Relaxed point defects in SnO2 (Pbcn)

Each is one defect in a periodic cell, named by the atoms that it adds and removes. Nearby atoms may have rearranged, and its site needn't be the most stable one. Unless it was free, the lattice is the bulk crystal's, which may come from another functional.

O in place of one Sn atom (O65Sn31, charge -4), loosely relaxed in r2SCAN:
96
Lattice="9.4638 -5.7442 0 9.4638 5.7442 0 0 -5.7442 10.4759" pbc="T T T"
O 17.685 -0.646 0.247
O 8.183 -3.331 0.316
O 12.96 -3.48 0.396
O 3.713 -0.63 0.422
O 8.373 -0.554 0.405
O 13.083 -0.619 0.421
O 8.189 2.244 0.41
O 12.896 2.26 0.412
Sn 11.82 -1.97 1.339
Sn 2.342 -1.861 1.288
Sn 7.112 -1.946 1.251
Sn 16.616 -1.858 1.302
Sn 4.766 0.97 1.285
Sn 9.479 0.978 1.304
Sn 14.197 0.967 1.297
O 5.818 -3.33 2.215
O 5.876 -0.571 2.183
O 10.583 -0.56 2.189
O 15.24 -0.625 2.176
O 6.034 2.281 2.184
O 10.772 2.25 2.205
O 8.051 -4.759 2.328
O 10.753 -3.346 2.294
O 1.179 -0.636 2.262
O 13.176 -5.105 3.032
O 17.726 -2.35 2.983
O 8.416 0.628 3.036
O 13.112 0.622 3.029
O 3.451 -2.232 3.05
O 12.994 -2.232 3.066
O 8.092 -2.121 3.069
O 8.037 -5.56 3.621
Sn 7.083 -3.764 3.846
Sn 9.588 -6.757 3.868
Sn 11.812 -3.83 3.873
Sn 9.503 -0.968 3.888
Sn 4.763 -0.943 3.893
Sn 14.233 -0.927 3.932
Sn 7.122 1.923 3.894
Sn 11.861 1.927 3.917
O 10.601 -5.152 4.84
O 5.768 -5.056 4.808
O 10.74 -2.253 4.848
O 5.995 -2.246 4.847
O 15.521 -2.241 4.812
O 5.845 0.622 4.818
O 10.59 0.601 4.806
O 1.297 -2.321 4.87
O 13.129 -6.379 5.644
O 8.188 -3.503 5.621
O 12.929 -3.506 5.634
O 17.655 -3.537 5.633
O 8.389 -0.622 5.612
O 3.468 -3.494 5.658
O 13.124 -0.629 5.66
O 8.522 -6.504 5.754
Sn 7.132 -7.701 6.548
Sn 4.752 -4.786 6.543
Sn 9.464 -4.835 6.516
Sn 14.207 -4.808 6.543
Sn 7.144 -1.926 6.541
Sn 11.828 -1.942 6.536
Sn 9.489 0.922 6.525
Sn 11.848 -7.674 6.572
O 5.839 -6.372 7.405
O 1.288 -3.499 7.421
O 6.043 -3.491 7.429
O 10.757 -3.53 7.418
O 15.496 -3.515 7.442
O 10.535 -0.655 7.403
O 5.82 -0.642 7.439
O 10.607 -6.352 7.484
O 8.209 -7.998 8.246
O 3.679 -5.116 8.245
O 17.839 -5.121 8.21
O 8.229 -2.25 8.245
O 12.949 -8.035 8.264
O 8.387 -5.126 8.262
O 13.103 -5.141 8.259
O 12.915 -2.258 8.254
Sn 4.731 -6.673 9.137
Sn 9.46 -6.711 9.184
Sn 14.189 -6.713 9.185
Sn 2.332 -3.854 9.192
Sn 7.135 -3.786 9.16
Sn 11.825 -3.823 9.162
Sn 16.612 -3.841 9.207
Sn 9.484 -0.858 9.252
O 5.953 -7.979 10.003
O 10.809 -7.949 10.021
O 1.268 -5.253 9.981
O 5.845 -5.109 10.025
O 15.226 -5.104 10.031
O 10.552 -5.121 10.051
O 5.976 -2.291 10.064
O 10.73 -2.298 10.055

O in place of one Sn atom (O65Sn31, charge +3, atomic moments summing to 2.5 μB), loosely relaxed in r2SCAN:
96
Lattice="9.4638 -5.7442 0 9.4638 5.7442 0 0 -5.7442 10.4759" pbc="T T T"
O 3.567 -0.584 0.375
O 8.388 -0.637 0.403
O 13.2 -0.559 0.376
O 8.165 2.195 0.405
O 12.981 2.269 0.387
O 12.829 -3.451 0.463
O 17.969 -0.727 0.526
O 8.621 -3.441 0.606
Sn 11.861 -1.755 1.213
O 9.458 -4.168 1.311
Sn 2.36 -1.975 1.299
Sn 16.569 -1.974 1.313
Sn 9.464 0.943 1.307
Sn 4.67 0.988 1.311
Sn 14.259 0.986 1.304
Sn 7.068 -1.756 1.402
O 10.296 -3.437 2.005
O 0.966 -0.725 2.096
O 6.102 -3.455 2.153
O 5.726 -0.561 2.237
O 10.537 -0.638 2.21
O 15.36 -0.584 2.237
O 10.765 2.194 2.208
O 5.95 2.269 2.226
O 12.963 -5.154 2.988
O 3.47 -2.283 3.018
O 12.798 -2.289 2.968
O 17.629 -2.331 3.036
O 8.336 0.562 3.015
O 13.128 0.581 2.993
O 8.193 -5.214 3.091
O 8.193 -2.263 3.056
Sn 9.461 -6.786 3.871
Sn 14.181 -0.982 3.916
Sn 7.08 1.882 3.938
Sn 11.849 1.882 3.929
Sn 7.012 -3.774 3.978
Sn 11.859 -3.829 4.008
Sn 4.655 -0.939 3.953
Sn 9.461 -0.93 3.967
O 10.42 -5.078 4.657
O 5.795 -5.139 4.826
O 1.296 -2.273 4.801
O 10.725 -2.29 4.806
O 15.455 -2.273 4.817
O 5.983 -2.212 4.833
O 5.757 0.619 4.803
O 10.557 0.605 4.845
O 8.402 -6.392 5.621
O 3.471 -3.484 5.643
O 8.17 -3.476 5.643
O 13.089 -0.627 5.633
O 13.044 -6.308 5.652
O 12.933 -3.465 5.665
O 17.639 -3.519 5.675
O 8.369 -0.603 5.688
Sn 7.107 -7.657 6.522
Sn 11.825 -7.673 6.526
Sn 4.733 -4.812 6.546
Sn 9.448 -4.797 6.506
Sn 14.196 -4.783 6.545
Sn 7.106 -1.926 6.568
Sn 11.821 -1.911 6.569
Sn 9.48 0.947 6.585
O 10.557 -6.349 7.401
O 1.296 -3.478 7.449
O 5.996 -3.484 7.447
O 10.757 -3.521 7.414
O 15.459 -3.464 7.426
O 5.884 -0.563 7.439
O 5.84 -6.371 7.458
O 10.526 -0.646 7.469
O 8.372 -5.139 8.245
O 8.202 -8.033 8.286
O 12.944 -7.957 8.262
O 3.672 -5.138 8.265
O 13.173 -5.124 8.288
O 8.171 -2.271 8.294
O 12.936 -2.272 8.276
O 17.967 -5.08 8.43
Sn 9.467 -6.674 9.124
Sn 14.274 -6.682 9.139
Sn 2.45 -3.777 9.117
Sn 16.532 -3.829 9.084
Sn 4.748 -6.725 9.174
Sn 7.081 -3.862 9.162
Sn 11.849 -3.862 9.153
Sn 9.47 -1.035 9.224
O 10.732 -8.009 10.038
O 1.29 -5.224 10.015
O 6.128 -8.032 10.125
O 5.8 -5.162 10.098
O 10.592 -5.182 10.076
O 15.428 -5.153 10.103
O 5.995 -2.283 10.072
O 10.761 -2.333 10.055

O in place of one Sn atom (O65Sn31, charge +1, atomic moments summing to 0.8 μB), loosely relaxed in r2SCAN:
96
Lattice="9.4638 -5.7442 0 9.4638 5.7442 0 0 -5.7442 10.4759" pbc="T T T"
O 12.857 -3.475 0.44
O 3.706 -0.663 0.415
O 8.385 -0.623 0.411
O 13.148 -0.573 0.375
O 8.165 2.216 0.433
O 12.968 2.257 0.396
O 17.895 -0.686 0.513
O 8.549 -3.404 0.6
Sn 11.827 -1.828 1.203
O 9.444 -4.16 1.321
Sn 16.549 -1.956 1.334
Sn 2.366 -1.933 1.277
Sn 4.693 0.961 1.292
Sn 9.471 0.952 1.307
Sn 14.237 0.966 1.312
Sn 7.099 -1.818 1.402
O 10.34 -3.403 2.018
O 1 -0.693 2.107
O 6.068 -3.469 2.183
O 10.546 -0.629 2.201
O 15.251 -0.647 2.21
O 10.768 2.219 2.193
O 5.958 2.252 2.225
O 5.788 -0.567 2.253
O 13.001 -5.153 2.99
O 3.466 -2.269 3.013
O 12.791 -2.293 2.971
O 17.631 -2.307 3.045
O 8.359 0.589 3.02
O 13.106 0.598 3.011
O 8.17 -5.245 3.106
O 8.163 -2.236 3.099
Sn 9.47 -6.724 3.852
Sn 14.154 -0.977 3.919
Sn 7.082 1.89 3.931
Sn 11.837 1.914 3.921
Sn 7.044 -3.783 3.983
Sn 11.84 -3.838 3.971
Sn 4.688 -0.953 3.951
Sn 9.47 -0.932 3.951
O 10.5 -5.11 4.732
O 5.795 -5.139 4.822
O 1.289 -2.25 4.798
O 10.73 -2.286 4.805
O 15.447 -2.27 4.812
O 5.773 0.619 4.814
O 10.557 0.614 4.824
O 5.986 -2.234 4.864
O 8.39 -6.379 5.614
O 3.468 -3.488 5.637
O 12.933 -3.477 5.648
O 13.093 -0.629 5.642
O 13.068 -6.334 5.656
O 8.189 -3.475 5.669
O 17.634 -3.514 5.658
O 8.364 -0.6 5.66
Sn 7.107 -7.67 6.517
Sn 11.828 -7.684 6.54
Sn 9.463 -4.806 6.517
Sn 4.74 -4.797 6.551
Sn 14.194 -4.792 6.553
Sn 7.127 -1.915 6.587
Sn 11.827 -1.923 6.566
Sn 9.47 0.939 6.561
O 5.852 -6.373 7.444
O 10.558 -6.354 7.41
O 1.277 -3.485 7.414
O 10.769 -3.524 7.418
O 15.463 -3.474 7.439
O 5.845 -0.594 7.444
O 10.535 -0.641 7.428
O 6.025 -3.483 7.451
O 8.201 -8.024 8.276
O 12.929 -8.02 8.265
O 3.689 -5.146 8.262
O 8.381 -5.129 8.253
O 13.146 -5.134 8.287
O 17.864 -5.12 8.317
O 12.947 -2.272 8.275
O 8.206 -2.219 8.324
Sn 9.465 -6.678 9.135
Sn 14.225 -6.715 9.145
Sn 2.363 -3.864 9.139
Sn 16.561 -3.84 9.116
Sn 4.777 -6.719 9.167
Sn 7.115 -3.821 9.169
Sn 11.844 -3.846 9.163
Sn 9.526 -0.907 9.253
O 10.759 -7.976 9.993
O 1.238 -5.212 10.005
O 6.14 -8.041 10.117
O 10.574 -5.158 10.069
O 15.393 -5.156 10.098
O 5.839 -5.145 10.075
O 5.995 -2.278 10.079
O 10.748 -2.325 10.056

O in place of one Sn atom (O65Sn31, charge -1, atomic moments summing to 0.9 μB), loosely relaxed in r2SCAN:
96
Lattice="9.4638 -5.7442 0 9.4638 5.7442 0 0 -5.7442 10.4759" pbc="T T T"
O 8.197 -3.305 0.314
O 3.69 -0.643 0.42
O 8.348 -0.562 0.395
O 13.11 -0.628 0.419
O 17.719 -0.611 0.399
O 8.168 2.228 0.424
O 12.915 2.233 0.417
O 12.847 -3.517 0.469
Sn 2.37 -1.923 1.294
Sn 7.088 -1.904 1.275
Sn 11.808 -1.916 1.254
Sn 16.568 -1.905 1.278
Sn 4.729 0.946 1.295
Sn 14.199 0.942 1.305
Sn 9.469 0.953 1.298
O 9.434 -4.456 1.935
O 6.033 -3.508 2.192
O 10.518 -0.675 2.184
O 5.828 -0.605 2.214
O 15.273 -0.622 2.22
O 10.757 2.211 2.218
O 5.99 2.272 2.198
O 1.236 -0.697 2.321
O 10.452 -3.519 2.393
O 13.118 -5.113 3.042
O 8.612 -4.924 3.014
O 3.514 -2.31 3.032
O 12.81 -2.3 3.01
O 17.621 -2.215 3.044
O 8.398 0.636 3.035
O 13.087 0.575 3.019
O 8.115 -2.182 3.061
Sn 9.558 -6.763 3.885
Sn 7.054 -3.729 3.944
Sn 14.166 -0.982 3.905
Sn 4.722 -0.946 3.931
Sn 9.462 -0.95 3.935
Sn 7.093 1.926 3.905
Sn 11.849 1.905 3.935
Sn 11.84 -3.876 3.997
O 5.834 -5.125 4.778
O 10.73 -2.277 4.835
O 15.442 -2.273 4.812
O 5.813 0.624 4.822
O 10.567 0.59 4.828
O 10.58 -5.179 4.859
O 1.297 -2.315 4.864
O 5.988 -2.23 4.876
O 8.368 -6.354 5.553
O 8.194 -3.487 5.639
O 17.653 -3.497 5.627
O 8.358 -0.608 5.639
O 13.109 -0.631 5.633
O 13.094 -6.357 5.657
O 3.48 -3.501 5.653
O 12.932 -3.476 5.672
Sn 7.108 -7.677 6.514
Sn 4.759 -4.804 6.529
Sn 9.455 -4.824 6.538
Sn 11.843 -7.688 6.576
Sn 14.204 -4.796 6.564
Sn 7.133 -1.911 6.591
Sn 11.797 -1.908 6.567
Sn 9.462 0.932 6.559
O 5.834 -6.371 7.408
O 10.526 -6.393 7.435
O 1.277 -3.501 7.427
O 6.036 -3.498 7.426
O 10.747 -3.527 7.422
O 15.482 -3.493 7.439
O 5.807 -0.629 7.445
O 10.507 -0.643 7.444
O 8.18 -7.989 8.229
O 3.672 -5.131 8.236
O 17.814 -5.123 8.25
O 12.913 -8.038 8.293
O 8.367 -5.136 8.254
O 13.084 -5.149 8.265
O 12.906 -2.262 8.264
O 8.203 -2.238 8.303
Sn 4.723 -6.687 9.142
Sn 9.439 -6.714 9.17
Sn 14.185 -6.712 9.164
Sn 2.32 -3.894 9.176
Sn 7.109 -3.811 9.167
Sn 11.814 -3.824 9.166
Sn 16.572 -3.834 9.185
Sn 9.453 -0.855 9.314
O 5.958 -7.997 10.041
O 10.751 -7.989 10.038
O 1.205 -5.213 10.047
O 5.816 -5.12 10.045
O 15.243 -5.125 10.044
O 10.56 -5.157 10.059
O 5.941 -2.309 10.066
O 10.721 -2.306 10.08

O in place of one Sn atom (O65Sn31, charge -3, atomic moments summing to 0.9 μB), loosely relaxed in r2SCAN:
96
Lattice="9.4638 -5.7442 0 9.4638 5.7442 0 0 -5.7442 10.4759" pbc="T T T"
O 8.245 -3.224 0.16
O 17.668 -0.638 0.331
O 12.945 -3.503 0.414
O 3.692 -0.645 0.422
O 13.097 -0.644 0.444
O 8.357 -0.546 0.418
O 8.182 2.233 0.419
O 12.895 2.235 0.433
Sn 7.139 -1.973 1.252
Sn 11.811 -1.985 1.341
Sn 2.35 -1.889 1.307
Sn 16.57 -1.915 1.289
Sn 4.752 0.933 1.289
Sn 14.193 0.935 1.302
Sn 9.482 0.964 1.305
O 8.747 -4.597 2.003
O 6.026 -3.511 2.194
O 5.856 -0.64 2.188
O 10.575 -0.575 2.197
O 15.292 -0.611 2.214
O 6.029 2.242 2.19
O 10.751 2.245 2.225
O 10.734 -3.345 2.322
O 1.232 -0.662 2.319
O 13.168 -5.111 3.041
O 3.514 -2.297 3.036
O 17.65 -2.254 3.034
O 8.404 0.626 3.039
O 13.127 0.624 3.046
O 8.102 -2.189 3.087
O 12.989 -2.247 3.057
O 8.293 -5.167 3.193
Sn 9.565 -6.737 3.874
Sn 11.813 -3.829 3.891
Sn 9.494 -0.971 3.898
Sn 4.738 -0.938 3.91
Sn 14.208 -0.942 3.935
Sn 7.112 1.914 3.907
Sn 11.847 1.922 3.93
Sn 7.035 -3.733 3.971
O 5.819 -5.115 4.838
O 10.566 -5.139 4.841
O 15.479 -2.264 4.81
O 5.831 0.615 4.829
O 10.576 0.6 4.82
O 1.293 -2.305 4.87
O 5.972 -2.23 4.893
O 10.734 -2.249 4.861
O 8.395 -6.375 5.591
O 12.907 -3.502 5.645
O 17.66 -3.51 5.627
O 8.37 -0.614 5.616
O 13.104 -6.376 5.651
O 3.471 -3.502 5.66
O 8.187 -3.484 5.67
O 13.117 -0.627 5.665
Sn 7.111 -7.669 6.503
Sn 9.464 -4.832 6.54
Sn 14.18 -4.802 6.549
Sn 9.473 0.923 6.542
Sn 11.838 -7.686 6.579
Sn 4.74 -4.795 6.563
Sn 7.14 -1.894 6.594
Sn 11.81 -1.93 6.557
O 5.827 -6.373 7.414
O 1.283 -3.51 7.431
O 6.038 -3.492 7.434
O 10.747 -3.531 7.434
O 15.468 -3.496 7.415
O 10.509 -0.657 7.431
O 10.536 -6.393 7.454
O 5.799 -0.627 7.452
O 8.185 -7.977 8.174
O 17.808 -5.132 8.219
O 12.941 -8.046 8.266
O 13.076 -5.151 8.268
O 3.664 -5.13 8.257
O 8.371 -5.146 8.262
O 12.902 -2.27 8.267
O 8.212 -2.243 8.294
Sn 4.719 -6.691 9.144
Sn 9.427 -6.752 9.198
Sn 14.171 -6.718 9.186
Sn 2.324 -3.87 9.202
Sn 7.122 -3.812 9.166
Sn 11.808 -3.826 9.18
Sn 16.567 -3.82 9.155
Sn 9.456 -0.849 9.298
O 5.924 -8.005 10.03
O 10.823 -7.944 10.018
O 1.233 -5.239 10.017
O 5.834 -5.13 10.032
O 10.541 -5.142 10.048
O 15.227 -5.112 10.031
O 5.955 -2.309 10.059
O 10.718 -2.299 10.082

Sn in place of one O atom (O63Sn33, charge +2), loosely relaxed in r2SCAN:
96
Lattice="9.4638 -5.7442 0 9.4638 5.7442 0 0 -5.7442 10.4759" pbc="T T T"
O 13.19 -0.546 0.338
O 12.955 -3.547 0.388
O 8.038 -3.444 0.43
O 3.667 -0.663 0.436
O 17.835 -0.732 0.375
O 8.152 2.18 0.412
O 12.934 2.212 0.403
O 8.491 -0.841 0.509
Sn 6.843 -1.906 1.236
Sn 9.484 -5.109 1.344
Sn 2.405 -2 1.306
Sn 16.543 -1.985 1.321
Sn 4.744 0.91 1.299
Sn 9.454 0.979 1.348
Sn 14.25 0.953 1.291
Sn 9.762 -2.503 1.368
Sn 12.333 -1.864 1.481
O 5.987 -3.479 2.249
O 15.265 -0.655 2.188
O 5.992 2.222 2.205
O 10.785 2.206 2.229
O 1.118 -0.777 2.283
O 5.799 -0.591 2.268
O 10.445 -0.607 2.269
O 8.283 -2.257 2.926
O 13.032 -5.155 2.997
O 3.507 -2.303 3.035
O 17.657 -2.316 3.023
O 13.097 0.535 3.001
O 8.289 -5.275 3.084
O 8.318 0.616 3.06
O 13.169 -2.376 3.236
Sn 7.141 -3.843 3.919
Sn 11.873 1.903 3.947
Sn 9.446 -6.781 3.993
Sn 4.698 -0.968 3.973
Sn 14.294 -0.886 4.006
Sn 9.434 -0.845 4.041
Sn 7.07 1.924 3.957
Sn 11.967 -3.848 4.082
O 10.533 -5.084 4.752
O 6.095 -2.219 4.766
O 10.786 -2.243 4.752
O 5.761 0.638 4.817
O 5.846 -5.074 4.862
O 1.313 -2.272 4.852
O 15.519 -2.229 4.858
O 10.569 0.649 4.881
O 3.509 -3.446 5.646
O 8.232 -3.435 5.608
O 8.395 -6.337 5.688
O 13.09 -6.325 5.667
O 17.662 -3.454 5.657
O 8.341 -0.565 5.698
O 13.111 -0.573 5.666
O 12.945 -3.467 5.766
Sn 9.481 -4.748 6.512
Sn 7.106 -1.931 6.541
Sn 11.852 -7.661 6.569
Sn 7.1 -7.636 6.569
Sn 4.727 -4.765 6.574
Sn 14.224 -4.79 6.583
Sn 11.837 -1.882 6.556
Sn 9.455 1.012 6.588
O 5.812 -6.333 7.446
O 10.59 -6.298 7.397
O 1.298 -3.466 7.442
O 6.002 -3.463 7.442
O 10.726 -3.456 7.436
O 15.48 -3.471 7.436
O 5.854 -0.61 7.421
O 10.536 -0.608 7.398
O 8.358 -5.108 8.233
O 8.17 -7.977 8.268
O 12.905 -7.989 8.31
O 3.64 -5.111 8.281
O 13.132 -5.136 8.283
O 17.863 -5.125 8.299
O 8.175 -2.281 8.261
O 12.878 -2.251 8.28
Sn 4.681 -6.688 9.133
Sn 14.26 -6.703 9.123
Sn 9.457 -6.634 9.056
Sn 16.56 -3.821 9.13
Sn 9.491 -1.013 9.114
Sn 11.823 -3.855 9.156
Sn 2.341 -3.843 9.169
Sn 7.074 -3.837 9.157
O 10.601 -8.05 9.938
O 5.891 -8.041 10.001
O 1.139 -5.251 10.013
O 5.885 -5.22 10.088
O 10.52 -5.156 10.073
O 15.353 -5.149 10.054
O 5.988 -2.301 10.072
O 10.726 -2.323 10.082

Sn in place of one O atom (O63Sn33, charge +4), loosely relaxed in r2SCAN:
96
Lattice="9.4638 -5.7442 0 9.4638 5.7442 0 0 -5.7442 10.4759" pbc="T T T"
O 13.146 -0.418 0.231
O 17.78 -0.813 0.319
O 3.645 -0.62 0.433
O 8.112 2.14 0.415
O 12.962 2.269 0.39
O 8.11 -3.567 0.47
O 12.832 -3.487 0.537
O 8.51 -0.898 0.544
Sn 9.367 -5.198 1.283
Sn 2.401 -1.975 1.308
Sn 16.501 -2.032 1.31
Sn 6.81 -1.867 1.27
Sn 4.71 0.932 1.33
Sn 9.476 0.994 1.312
Sn 14.265 0.995 1.273
Sn 9.671 -2.542 1.425
Sn 12.337 -1.696 1.379
O 15.192 -0.699 2.141
O 6.011 -3.475 2.246
O 10.606 -0.8 2.184
O 10.802 2.185 2.217
O 1.105 -0.726 2.269
O 5.787 -0.558 2.294
O 5.969 2.218 2.251
O 8.255 -2.227 2.949
O 13.069 0.502 2.945
O 8.323 -5.223 3.039
O 13.024 -5.164 3.023
O 3.504 -2.304 3.028
O 17.658 -2.314 3.006
O 8.427 0.581 3.027
O 12.969 -2.34 3.128
Sn 7.12 -3.846 3.947
Sn 11.892 1.901 3.947
Sn 9.449 -6.788 3.997
Sn 4.693 -0.971 3.992
Sn 14.261 -0.933 3.98
Sn 7.111 1.901 3.955
Sn 11.921 -3.887 4.081
Sn 9.471 -0.875 4.068
O 5.815 -5.1 4.821
O 10.511 -5.114 4.778
O 10.762 -2.279 4.775
O 6.082 -2.23 4.774
O 15.51 -2.248 4.836
O 5.796 0.627 4.812
O 1.317 -2.284 4.853
O 10.594 0.633 4.865
O 8.232 -3.445 5.609
O 13.108 -0.584 5.645
O 8.378 -6.331 5.676
O 13.087 -6.315 5.675
O 3.499 -3.459 5.659
O 12.968 -3.44 5.71
O 17.683 -3.447 5.651
O 8.361 -0.56 5.699
Sn 9.47 -4.753 6.538
Sn 7.112 -1.929 6.533
Sn 11.86 -7.663 6.577
Sn 7.105 -7.633 6.567
Sn 4.729 -4.782 6.567
Sn 14.24 -4.763 6.556
Sn 11.847 -1.888 6.555
Sn 9.479 1.02 6.588
O 10.596 -6.307 7.417
O 5.997 -3.467 7.426
O 10.741 -3.457 7.438
O 15.502 -3.456 7.433
O 5.875 -0.589 7.396
O 10.573 -0.586 7.412
O 5.82 -6.332 7.456
O 1.278 -3.435 7.51
O 8.21 -7.991 8.301
O 12.903 -7.977 8.338
O 3.653 -5.09 8.312
O 8.363 -5.131 8.262
O 13.157 -5.108 8.255
O 17.877 -5.138 8.29
O 8.167 -2.299 8.256
O 12.904 -2.243 8.272
Sn 4.694 -6.686 9.148
Sn 14.29 -6.681 9.08
Sn 9.495 -6.641 9.079
Sn 7.051 -3.853 9.141
Sn 16.578 -3.836 9.117
Sn 9.494 -1.033 9.084
Sn 2.363 -3.826 9.205
Sn 11.853 -3.837 9.151
O 5.952 -8.041 10.011
O 1.07 -5.173 10.067
O 5.859 -5.209 10.121
O 10.531 -5.138 10.079
O 15.375 -5.148 10.056
O 5.924 -2.333 10.073
O 10.735 -2.303 10.079
O 10.768 -7.93 10.152

Sn in place of one O atom (O63Sn33, charge +6), loosely relaxed in r2SCAN:
96
Lattice="9.4638 -5.7442 0 9.4638 5.7442 0 0 -5.7442 10.4759" pbc="T T T"
O 13.073 -0.381 0.197
O 17.69 -0.875 0.25
O 3.655 -0.619 0.444
O 8.057 2.164 0.369
O 12.962 2.302 0.383
O 8.258 -3.637 0.517
O 8.413 -0.797 0.492
O 12.675 -3.44 0.679
Sn 9.258 -5.307 1.246
Sn 9.581 -2.289 1.178
Sn 14.251 1.031 1.245
Sn 16.435 -2.075 1.301
Sn 2.403 -1.954 1.313
Sn 6.738 -1.8 1.301
Sn 4.647 0.955 1.342
Sn 9.439 1.112 1.279
Sn 12.637 -1.597 1.6
O 15.029 -0.803 2.093
O 6.056 -3.489 2.211
O 10.74 -1.056 2.203
O 10.821 2.18 2.21
O 1.08 -0.708 2.259
O 5.768 -0.507 2.342
O 5.963 2.178 2.266
O 8.387 -2.299 2.865
O 13.045 0.434 2.917
O 8.316 -5.236 3.012
O 12.987 -5.201 3.037
O 3.526 -2.332 3.013
O 17.661 -2.335 2.964
O 8.491 0.537 2.993
O 13.07 -2.415 3.304
Sn 7.139 -3.84 3.929
Sn 11.901 1.89 3.946
Sn 9.444 -6.811 4.006
Sn 4.674 -0.979 4.017
Sn 7.139 1.861 3.959
Sn 9.532 -0.939 4.063
Sn 14.306 -0.934 4.073
Sn 11.997 -3.948 4.207
O 10.484 -5.102 4.746
O 6.128 -2.202 4.721
O 5.816 -5.065 4.814
O 1.333 -2.289 4.836
O 10.807 -2.32 4.819
O 15.566 -2.256 4.843
O 5.794 0.628 4.825
O 10.623 0.6 4.845
O 3.525 -3.432 5.636
O 8.248 -3.408 5.567
O 17.712 -3.444 5.639
O 8.371 -6.315 5.663
O 13.064 -6.28 5.677
O 8.385 -0.56 5.666
O 13.112 -0.558 5.682
O 13.014 -3.427 5.811
Sn 9.469 -4.71 6.502
Sn 7.114 -1.91 6.508
Sn 11.861 -7.666 6.573
Sn 7.119 -7.628 6.574
Sn 4.713 -4.76 6.589
Sn 14.279 -4.773 6.589
Sn 11.862 -1.875 6.591
Sn 9.498 1.014 6.569
O 10.605 -6.27 7.366
O 5.984 -3.442 7.395
O 15.521 -3.447 7.449
O 5.88 -0.596 7.415
O 10.586 -0.572 7.426
O 5.819 -6.321 7.461
O 1.298 -3.453 7.487
O 10.731 -3.438 7.46
O 8.336 -5.096 8.207
O 8.139 -2.303 8.235
O 8.208 -7.986 8.306
O 12.88 -7.975 8.344
O 13.168 -5.097 8.272
O 17.897 -5.141 8.287
O 12.891 -2.225 8.318
O 3.664 -5.061 8.359
Sn 9.476 -6.577 8.983
Sn 14.261 -6.683 9.087
Sn 6.999 -3.852 9.108
Sn 16.599 -3.85 9.108
Sn 9.487 -1.068 9.05
Sn 4.707 -6.683 9.155
Sn 2.343 -3.809 9.224
Sn 11.847 -3.842 9.16
O 5.995 -8.063 10.03
O 10.663 -7.955 10.018
O 1.054 -5.17 10.136
O 10.492 -5.137 10.087
O 15.401 -5.149 10.079
O 5.829 -2.377 10.085
O 10.698 -2.316 10.111
O 5.848 -5.216 10.154

Sn in place of one O atom (O63Sn33, charge +3, atomic moments summing to 0.9 μB), loosely relaxed in r2SCAN:
96
Lattice="9.4638 -5.7442 0 9.4638 5.7442 0 0 -5.7442 10.4759" pbc="T T T"
O 13.143 -0.431 0.24
O 17.797 -0.782 0.34
O 3.647 -0.624 0.432
O 8.121 2.157 0.412
O 12.96 2.265 0.39
O 8.081 -3.528 0.453
O 12.853 -3.492 0.516
O 8.502 -0.882 0.536
Sn 9.405 -5.168 1.306
Sn 2.403 -1.978 1.307
Sn 16.513 -2.016 1.314
Sn 6.816 -1.879 1.258
Sn 4.715 0.932 1.326
Sn 9.47 0.995 1.317
Sn 14.261 0.987 1.271
Sn 9.69 -2.536 1.407
Sn 12.339 -1.708 1.421
O 15.197 -0.695 2.144
O 5.999 -3.475 2.248
O 10.577 -0.775 2.2
O 5.979 2.218 2.241
O 10.801 2.188 2.218
O 1.111 -0.742 2.277
O 5.79 -0.566 2.285
O 8.256 -2.238 2.94
O 13.064 0.493 2.947
O 8.302 -5.248 3.049
O 13.029 -5.171 3.019
O 3.508 -2.312 3.029
O 17.661 -2.319 3.01
O 8.41 0.585 3.035
O 13.019 -2.353 3.168
Sn 7.125 -3.848 3.938
Sn 11.888 1.896 3.945
Sn 9.448 -6.79 3.998
Sn 4.696 -0.976 3.986
Sn 14.271 -0.928 3.99
Sn 7.106 1.9 3.956
Sn 11.933 -3.884 4.083
Sn 9.466 -0.876 4.063
O 5.818 -5.093 4.826
O 10.513 -5.112 4.772
O 10.765 -2.275 4.779
O 6.084 -2.233 4.775
O 15.518 -2.247 4.842
O 5.791 0.624 4.813
O 1.315 -2.287 4.853
O 10.591 0.632 4.871
O 8.232 -3.443 5.607
O 8.378 -6.331 5.68
O 13.085 -6.317 5.668
O 3.503 -3.456 5.655
O 12.968 -3.444 5.725
O 17.682 -3.449 5.653
O 8.355 -0.561 5.698
O 13.11 -0.579 5.654
Sn 9.472 -4.752 6.533
Sn 7.113 -1.929 6.535
Sn 11.859 -7.664 6.573
Sn 7.104 -7.634 6.568
Sn 4.729 -4.777 6.569
Sn 14.239 -4.77 6.559
Sn 11.844 -1.885 6.556
Sn 9.477 1.017 6.589
O 10.594 -6.306 7.409
O 6.001 -3.466 7.427
O 10.739 -3.458 7.437
O 15.498 -3.46 7.432
O 5.869 -0.596 7.4
O 10.563 -0.591 7.413
O 5.817 -6.331 7.454
O 1.283 -3.441 7.498
O 8.202 -7.99 8.291
O 12.907 -7.982 8.327
O 3.651 -5.091 8.307
O 8.361 -5.127 8.255
O 13.153 -5.113 8.256
O 17.869 -5.137 8.29
O 8.17 -2.293 8.259
O 12.898 -2.243 8.274
Sn 4.688 -6.683 9.146
Sn 14.281 -6.685 9.09
Sn 9.488 -6.642 9.073
Sn 7.056 -3.848 9.145
Sn 16.575 -3.832 9.119
Sn 9.491 -1.023 9.098
Sn 2.36 -3.825 9.203
Sn 11.848 -3.842 9.152
O 5.935 -8.038 10.003
O 10.736 -7.947 10.11
O 1.085 -5.19 10.05
O 5.86 -5.206 10.112
O 10.526 -5.138 10.074
O 15.373 -5.149 10.052
O 5.938 -2.324 10.073
O 10.734 -2.305 10.079
